Relaxed structures: amorphous C40B30N30 at 3.372 g/cm³

A learned potential made each cell by melting and quenching, and DFT then relaxed it at 0 K.

A cell of the glass, at a fixed density (30 B, 40 C and 30 N atoms), relaxed in r2SCAN+rVV10:
100
Lattice="8.4494 0 0 0 8.4494 0 0 0 8.4494" pbc="T T T"
B 3.644 6.528 0.005
N 3.386 3.511 0.125
C 4.909 3.475 0.109
C 0.214 5.492 0.06
C 1.464 6.184 0.394
N 7.936 3.028 0.469
C 1.73 7.747 0.474
C 5.164 4.875 0.577
C 4.246 0.555 0.843
C 7.772 7.989 0.832
C 6.802 0.714 0.906
C 5.563 8.338 0.882
N 4.015 5.531 1.039
C 3.187 7.826 0.958
C 0.598 2.602 1.301
B 2.981 4.515 1.339
C 7.839 5.342 1.295
C 5.636 3.805 1.425
C 0.708 8.379 1.381
C 7.131 3.868 1.492
N 1.111 1.383 1.56
C 5.751 7.175 1.615
N 1.79 5.545 1.671
C 7.222 6.757 1.696
C 4.823 1.582 2.165
B 4.529 6.444 2.172
C 6.439 1.167 2.267
C 0.536 5.014 2.255
C 0.719 3.549 2.439
N 3.231 7.434 2.371
B 4.644 3.129 2.532
N 3.304 3.891 2.588
C 1.924 1.491 2.799
B 2.023 6.618 2.759
N 0.74 7.59 2.843
C 7.679 3.349 2.864
B 5.802 8.374 2.97
B 2.104 3.05 3.098
C 7.766 6.877 3.096
B 3.092 0.318 3.285
B 7.487 1.835 3.336
N 4.558 0.78 3.383
N 4.877 5.64 3.38
B 3.59 5.079 3.458
C 8.297 5.571 3.55
C 0.661 1.404 3.781
C 7.31 4.429 3.796
C 6.614 7.474 3.926
N 2.519 5.869 4.032
N 4.947 3.22 4.069
B 5.774 4.51 4.076
B 0.919 8.439 4.244
B 5.207 1.757 4.523
B 5.484 6.528 4.504
N 2.228 3.355 4.589
N 2.46 8.363 4.624
N 6.717 1.436 4.733
B 1.8 4.784 4.743
B 7.18 0.01 4.896
B 1.072 2.393 4.974
C 0.431 5.394 5.011
B 3.708 3.27 5.207
C 7.902 4.316 5.223
B 2.815 7 5.151
N 5.733 5.3 5.375
N 4.275 6.994 5.371
N 8.396 3.071 5.495
C 0.068 7.981 5.557
N 4.159 1.812 5.699
B 2.904 0.869 5.763
B 7.303 2.257 5.924
C 0.423 6.537 6.044
N 1.646 1.601 6.137
B 4.504 5.595 6.069
N 3.575 4.48 6.151
B 6.711 4.528 6.176
N 6.285 3.186 6.443
C 1.856 6.808 6.577
B 0.662 0.55 6.668
B 4.577 7.703 6.652
N 5.604 0.267 6.788
C 4.906 1.513 7.022
N 3.208 0.118 7.101
B 7.019 0.106 7.063
N 7.79 1.343 7.08
C 1.923 2.429 7.206
N 1.409 3.699 7.293
B 2.674 4.495 7.296
N 6.837 5.307 7.434
B 7.995 6.289 7.367
C 1.796 8.092 7.433
N 4.783 6.471 7.504
C 5.722 2.619 7.598
N 2.408 5.923 7.734
N 7.638 7.59 7.916
C 3.816 1.144 7.969
C 5.776 5.663 8.027
C 2.909 2.266 8.074
B 0.353 4.032 8.105
B 7.072 1.896 8.305

A cell of the glass, at a fixed density (30 B, 40 C and 30 N atoms), relaxed in r2SCAN+rVV10:
100
Lattice="8.4494 0 0 0 8.4494 0 0 0 8.4494" pbc="T T T"
B 4.138 1.132 0.058
N 4.607 2.436 0.134
N 7.126 2.65 0.209
B 5.775 4.956 0.214
C 6.647 1.228 0.409
C 0.815 4.097 0.358
C 4.596 8.391 0.844
C 5.829 2.379 0.865
C 1.167 6.834 0.934
C 7.119 7.199 1.027
N 1.829 8.142 1.025
B 8.188 3.33 1.157
N 3.117 3.88 1.228
B 8.228 6.147 1.165
C 2.082 5.908 1.28
C 3.397 6.272 1.253
C 0.44 1.939 1.352
C 1.808 4.5 1.404
C 6.976 0.255 1.474
B 3.315 7.785 1.503
N 5.539 5.241 1.658
B 2.907 2.597 1.894
B 4.048 5.11 1.929
C 5.574 8.281 2.013
N 1.656 1.877 2.145
C 7.768 4.575 2.12
C 6.152 6.806 2.1
C 7.983 1.016 2.202
B 1.657 0.357 2.4
C 6.062 2.827 2.38
C 6.4 4.348 2.509
N 3.831 2.144 2.778
N 3 8.353 2.91
N 0.316 0.175 3.017
N 1.513 4.168 2.969
C 7.227 1.958 3.154
C 4.858 2.889 3.17
B 0.033 4.223 3.406
C 3.717 5.119 3.42
C 5.269 0.333 3.465
C 3.851 0.905 3.474
B 1.357 2.687 3.466
C 6.652 6.808 3.547
C 2.275 5.023 3.838
N 1.725 6.381 3.798
B 7.888 7.785 3.785
N 8.28 2.718 3.882
N 6.046 4.516 3.883
N 6.502 1.045 4.006
C 4.642 4.103 4.005
C 4.073 6.403 4.043
B 2.798 7.422 4.078
B 5.321 7.383 4.165
C 0.556 6.352 4.434
C 6.771 5.59 4.485
C 8.203 5.182 4.582
N 1.966 2.42 4.832
B 3.184 1.409 4.86
N 0.115 7.438 5.055
B 6.974 0.785 5.329
N 4.399 2.192 5.319
C 4.2 3.653 5.335
B 0.405 2.405 5.361
C 2.01 4.84 5.358
N 4.033 6.172 5.42
C 2.587 8.404 5.365
C 5.157 6.96 5.693
B 1.007 8.405 5.745
N 8.351 1.122 5.842
B 2.717 3.506 5.783
B 0.508 4.779 5.944
N 6.171 5.865 5.874
B 2.88 5.788 6.097
B 5.526 2.009 6.15
N 6.148 3.224 6.413
B 5.207 4.364 6.352
C 3.447 0.053 6.513
C 5.99 0.586 6.495
N 0.194 3.392 6.529
C 4.866 8.014 6.675
N 0.199 5.828 7.085
B 7.1 6.154 7.072
N 2.624 3.229 7.23
N 0.957 8.109 7.243
B 7.246 3.428 7.275
N 2.67 6.338 7.342
B 8.342 0.721 7.366
N 3.085 0.783 7.568
B 1.267 6.728 7.621
C 6.836 0.36 7.676
B 1.221 3.08 7.684
N 4.633 4.783 7.79
N 7.02 4.797 7.974
C 6.545 7.336 8.07
C 4.998 7.428 8.095
B 1.754 0.497 8.173
B 3.696 3.599 8.217
B 3.902 6.208 8.153
N 0.798 1.654 8.351
C 8.353 5.19 8.393

A cell of the glass, at a fixed density (30 B, 40 C and 30 N atoms), relaxed in r2SCAN+rVV10:
100
Lattice="8.4494 0 0 0 8.4494 0 0 0 8.4494" pbc="T T T"
C 7.464 0.408 0.079
C 1.361 3.179 0.137
B 1.71 4.684 0.234
C 5.255 8.25 0.166
N 3.969 7.971 0.404
C 0.437 2.174 0.685
C 4.304 3.064 0.723
N 0.859 5.856 0.714
C 7.941 5.636 0.797
B 3.74 5.75 0.805
C 6.249 0.264 0.928
N 6.641 2.871 0.918
N 5.148 5.627 0.863
C 0.15 8.327 0.913
C 1.028 0.935 1.206
C 5.463 3.215 1.387
N 1.957 3.704 1.421
N 7.282 6.347 1.67
B 7.843 2.746 1.797
B 3.212 3.128 1.759
B 3.335 7.834 1.76
B 5.91 6.048 1.937
N 3.025 6.361 1.918
C 2.165 0.615 2.021
B 1.537 6.218 2.042
N 8.236 4.106 2.23
B 7.808 7.613 2.189
N 3.122 1.664 2.258
C 6.457 0.034 2.378
C 1.106 3.948 2.624
C 4.133 1.202 2.92
B 5.214 3.373 2.855
C 0.911 7.282 2.938
N 3.683 3.851 3.011
B 6.517 1.325 3.117
N 7.685 2.048 3.099
N 1.599 5.168 3.144
B 3.121 5.296 3.147
N 4.04 8.304 3.142
N 5.468 6.306 3.211
B 7.407 4.634 3.314
B 5.461 7.762 3.399
C 1.673 8.439 3.403
N 5.148 1.935 3.477
N 1.373 3.014 3.649
N 6.256 3.95 3.641
C 8.168 7.062 3.801
B 2.73 3.06 3.939
B 0.278 2.128 4.105
B 0.905 5.954 4.242
C 2.951 8.215 4.233
C 7.824 5.728 4.286
N 3.617 5.823 4.349
C 0.743 0.631 4.371
C 4.98 5.696 4.407
C 8.105 8.192 4.555
C 5.468 4.177 4.783
N 3.224 2.249 5.035
B 4.798 2.583 4.978
C 5.736 8.002 5
B 3.044 6.824 5.155
C 7.075 0.113 5.361
C 2.831 0.776 5.351
C 5.745 6.561 5.358
C 6.983 5.798 5.542
N 1.617 6.438 5.478
N 8.178 2.443 5.591
C 1.328 0.547 5.749
B 7.042 1.55 5.651
C 6.338 4.484 5.925
N 2.823 4.37 6.029
B 1.597 5.032 6.041
C 5.625 1.787 6.056
B 7.774 3.725 6.12
C 5.043 0.383 6.156
B 2.801 2.988 6.283
C 1.168 7.614 6.424
N 0.347 4.635 6.451
C 3.624 0.578 6.573
N 3.692 6.677 6.551
B 0.663 1.7 6.71
B 5.128 6.579 6.685
B 7.898 5.781 6.814
B 3.644 5.185 6.937
N 5.293 4.948 6.979
N 8.372 7.16 7.117
B 7.198 8.13 7.168
N 5.68 7.903 7.287
C 3.302 1.792 7.39
C 5.636 2.327 7.387
C 1.958 2.381 7.443
B 3.255 7.8 7.51
N 1.868 7.66 7.614
C 8.039 1.711 8.001
C 4.383 2.423 7.989
C 6.793 2.516 8.076
N 7.296 5.253 8.149
B 5.893 5.211 8.211
N 3.042 5.103 8.255
B 0.787 7.241 8.421

A cell of the glass, at a fixed density (30 B, 40 C and 30 N atoms), relaxed in r2SCAN+rVV10:
100
Lattice="8.4494 0 0 0 8.4494 0 0 0 8.4494" pbc="T T T"
B 0.697 0.977 0.038
N 7.346 3.93 0.017
C 4.433 0.296 0.366
C 2.227 1.352 0.41
N 7.792 1.597 0.676
B 3.928 6.568 0.842
C 5.661 8.183 0.855
N 3.444 5.164 1.021
C 8.046 3.909 1.091
N 2.599 7.338 1.14
C 2.265 2.515 1.213
B 4.404 3.989 1.228
N 6.614 6.036 1.239
B 3.129 0.296 1.299
C 7.844 6.888 1.38
B 6.857 0.742 1.528
B 5.363 6.906 1.683
B 8.146 2.585 1.759
C 1.144 2.86 1.818
N 3.375 3.093 1.893
N 0.465 6.145 1.858
C 0.151 4.848 2.126
N 7.696 8.127 2.189
N 5.888 1.471 2.282
B 2.688 4.69 2.256
B 1.745 6.779 2.278
N 5.348 4.203 2.377
B 6.365 5.236 2.399
C 1.304 4.042 2.583
N 3.472 0.715 2.776
C 0.263 0.148 2.94
B 5.902 2.814 2.915
B 3.421 2.27 3.134
N 7.546 4.733 3.136
N 2.727 5.878 3.086
N 1.372 7.938 3.06
C 7.389 3.175 3.209
B 4.912 0.966 3.262
C 5.296 6.509 3.331
B 5.116 5 3.651
B 3.735 6.561 3.673
B 2.481 0.11 3.802
N 4.76 2.446 3.85
C 1.207 3.49 4.02
C 0.201 1.155 4.091
C 2.336 2.515 4.31
C 8.289 2.71 4.264
B 7.784 5.645 4.375
N 5.35 0.224 4.509
C 5.858 7.28 4.472
C 1.671 1.196 4.588
C 7.297 7.104 4.666
N 3.307 7.536 4.688
C 1.512 4.668 4.789
C 0.744 5.761 4.879
C 4.689 3.063 5.142
C 5.393 4.424 5.063
C 7.985 8.368 5.088
C 2.761 4.542 5.346
C 3.176 3.17 5.409
B 4.154 0.028 5.509
B 5.92 1.171 5.48
N 6.884 4.622 5.46
N 1.251 6.801 5.591
C 0.736 8 5.746
B 7.8 3.387 5.757
N 5.532 6.631 5.878
B 2.703 6.811 5.897
C 1.511 0.748 6.004
N 3.36 5.498 5.966
B 6.971 6.151 6.037
C 7.177 0.681 6.116
N 5.335 2.268 6.077
B 4.826 5.344 6.213
B 2.906 0.518 6.549
N 0.473 3.97 6.637
C 7.769 1.911 6.652
C 5.062 7.745 6.666
C 0.723 1.73 6.796
C 2.786 2.896 6.933
C 1.319 2.965 6.923
C 6.298 0.012 7.029
N 2.865 7.588 7.217
B 0.456 5.258 7.327
N 7.655 6.132 7.42
C 3.121 1.585 7.623
B 5.415 2.41 7.597
N 5.343 4.977 7.592
N 3.357 3.847 7.716
C 4.149 7.448 7.835
B 7.048 2.448 8.019
N 1.554 5.685 8.017
N 4.418 1.467 8.109
C 4.748 3.791 8.145
N 0.603 8.021 8.137
B 6.641 5.25 8.223
B 2.661 4.868 8.331
B 1.832 7.171 8.272
C 6.626 8.13 8.317
C 7.878 7.354 8.376

A cell of the glass, at a fixed density (30 B, 40 C and 30 N atoms), relaxed in r2SCAN+rVV10:
100
Lattice="8.4494 0 0 0 8.4494 0 0 0 8.4494" pbc="T T T"
B 3.309 7.622 0.137
C 6.58 7.633 0.13
N 0.799 0.204 0.199
C 6.439 2.089 0.196
C 5.107 4.347 0.239
N 2.752 2.071 0.39
N 0.557 2.675 0.474
C 6.914 6.251 0.621
C 5.406 1.318 0.773
N 1.217 6.448 0.84
C 1.772 7.768 0.811
C 5.682 8.431 0.967
B 7.695 2.439 1.053
N 2.612 4.329 1.19
B 6.097 4.967 1.249
C 4.377 7.785 1.247
B 3.937 1.699 1.413
B 1.817 2.912 1.382
C 4.145 4.087 1.497
N 7.269 3.906 1.788
B 1.913 5.52 1.787
C 7.58 6.389 1.848
C 3.645 0.347 2.144
B 4.424 6.546 2.19
C 2.312 8.083 2.196
N 7.711 1.499 2.263
N 4.226 2.899 2.282
C 4.864 5.103 2.31
B 6.7 0.36 2.405
B 7.952 5.026 2.543
C 2.758 6.665 2.539
N 7.527 7.513 2.564
B 7.226 2.786 2.748
N 1.461 2.491 2.759
N 0.913 4.993 2.923
B 0.64 1.359 3.247
N 1.412 0.038 3.259
C 4.408 0.162 3.439
N 4.665 7.195 3.401
N 5.705 0.756 3.461
B 0.245 7.525 3.525
B 1.35 3.651 3.614
C 4.029 3.358 3.653
C 4.92 4.534 3.72
C 0.959 6.156 3.843
C 2.391 6.507 3.895
N 6.71 2.904 4.008
N 2.777 3.972 4.057
C 6.259 4.172 4.081
C 7.172 5.159 4.23
B 5.832 1.821 4.364
B 6.535 6.516 4.511
C 2.956 5.35 4.561
C 4.951 6.667 4.622
B 2.337 7.942 4.552
N 8.44 1.132 4.717
C 3.674 0.273 4.762
N 4.579 2.531 4.796
C 4.367 5.36 4.858
C 8.265 8.135 4.938
C 0.579 3.475 5.051
N 6.958 7.662 5.086
C 8.148 4.751 5.345
C 0.727 5.806 5.278
C 3.714 1.622 5.489
B 2.059 3.73 5.517
N 4.584 7.691 5.528
C 0.287 2.121 5.678
C 2.069 5.26 5.742
C 0.503 7.196 5.921
B 5.138 3.414 6.032
B 6.015 8.13 6.04
N 4.671 4.781 6.138
N 1.866 7.61 6.091
C 2.623 2.494 6.272
N 6.005 1.056 6.381
C 1.463 1.667 6.643
N 7.293 4.814 6.577
B 2.519 6.354 6.589
C 6.633 3.558 6.705
B 2.214 0.343 6.814
B 4.581 1.301 6.788
N 7.785 2.58 6.802
B 4.365 7.357 6.999
N 8.324 6.987 7.214
N 4.579 2.688 7.298
B 7.064 6.053 7.344
N 5.913 7.208 7.306
N 3.61 0.2 7.409
B 7.12 1.303 7.387
B 4.421 5.159 7.509
C 3.2 2.972 7.627
B 0.321 3.401 7.71
C 3.407 6.268 7.736
N 1.044 4.63 7.761
C 5.761 3.228 7.991
C 7.976 8.294 7.991
B 0.629 5.951 8.135
B 2.483 4.401 8.162
B 1.342 1.538 8.278

A cell of the glass, at a fixed density (30 B, 40 C and 30 N atoms), relaxed in r2SCAN+rVV10:
100
Lattice="8.4494 0 0 0 8.4494 0 0 0 8.4494" pbc="T T T"
C 4.889 2.352 0.015
N 7.046 1.673 0.114
B 0.549 4.512 0.138
C 5.633 8.127 0.117
N 3.123 7.252 0.408
B 1.317 1.963 0.465
N 0.384 0.769 0.817
C 7.717 6.714 0.762
C 2.641 0.066 0.868
C 4.691 5.498 0.858
C 0.731 6.903 1.011
C 5.771 4.537 1.162
C 5.227 3.085 1.302
B 2.851 3.812 1.284
C 1.157 8.234 1.431
B 7.687 1.373 1.526
N 2.026 2.539 1.643
N 0.449 4.361 1.568
B 3.484 6.233 1.576
C 5.727 7.929 1.605
N 2.5 5.166 1.842
B 1.045 5.645 1.947
N 4.06 3.3 2.035
C 6.723 6.743 1.981
N 3.41 0.542 2.058
C 6.43 0.793 2.212
C 6.436 5.234 2.243
B 3.258 1.993 2.347
C 5.912 2.272 2.389
B 1.008 3.267 2.416
N 8.442 2.217 2.602
B 4.563 8.017 2.659
N 1.134 8.393 2.892
B 7.183 2.932 3.044
N 7.234 4.515 2.965
N 3.5 6.949 2.964
C 7.264 7.338 3.243
B 2.609 8.194 3.215
B 4.777 2.984 3.407
B 2.216 5.027 3.404
C 6.651 0.223 3.516
N 0.865 5.886 3.46
C 0.558 1.162 3.585
B 0.381 7.294 3.628
N 1.677 3.704 3.684
N 3.656 2.133 3.806
C 3.536 5.821 3.933
N 5.174 0.015 4.052
B 8.021 5.233 4.059
C 7.638 1.033 4.336
N 7.119 2.32 4.378
B 4.96 5.232 4.384
B 2.376 2.731 4.473
N 5.322 3.884 4.471
C 7.231 6.551 4.475
N 2.665 0.249 4.624
B 4.075 1.004 4.625
N 1.633 1.387 4.584
C 8.326 7.391 5.144
B 6.569 3.331 5.215
N 7.838 4.232 5.191
C 5.932 6.178 5.164
C 3.034 6.055 5.263
B 5.413 7.73 5.5
C 7.799 0.306 5.59
C 3.065 3.481 5.672
B 2.819 7.541 5.837
N 4.494 1.562 5.925
C 0.386 3.902 5.974
C 2.947 4.868 6.004
N 6.471 0.14 6.08
C 4.103 2.788 6.287
C 0.449 6.689 6.286
B 1.166 5.25 6.383
C 6.313 5.72 6.411
N 4.177 7.716 6.411
C 0.251 1.12 6.631
B 5.816 1.296 6.602
N 6.396 2.753 6.607
C 0.401 2.674 6.728
C 1.547 7.539 6.887
C 1.474 0.474 7.089
C 5.179 3.333 7.141
B 7.542 6.417 7.152
C 5.609 4.791 7.335
B 3.013 4.853 7.579
N 1.615 5.33 7.837
B 4.39 7.299 7.837
B 7.257 2.996 7.932
B 3.406 2.294 8.02
C 4.566 5.672 7.956
B 7.963 0.556 8.065
C 2.379 1.09 8.108
N 0.497 3.036 8.068
C 5.715 1.172 8.205
B 1.765 6.747 8.234
N 7.163 7.661 8.156
N 3.005 3.636 8.288
N 7.723 5.45 8.343
C 6.662 4.467 8.394
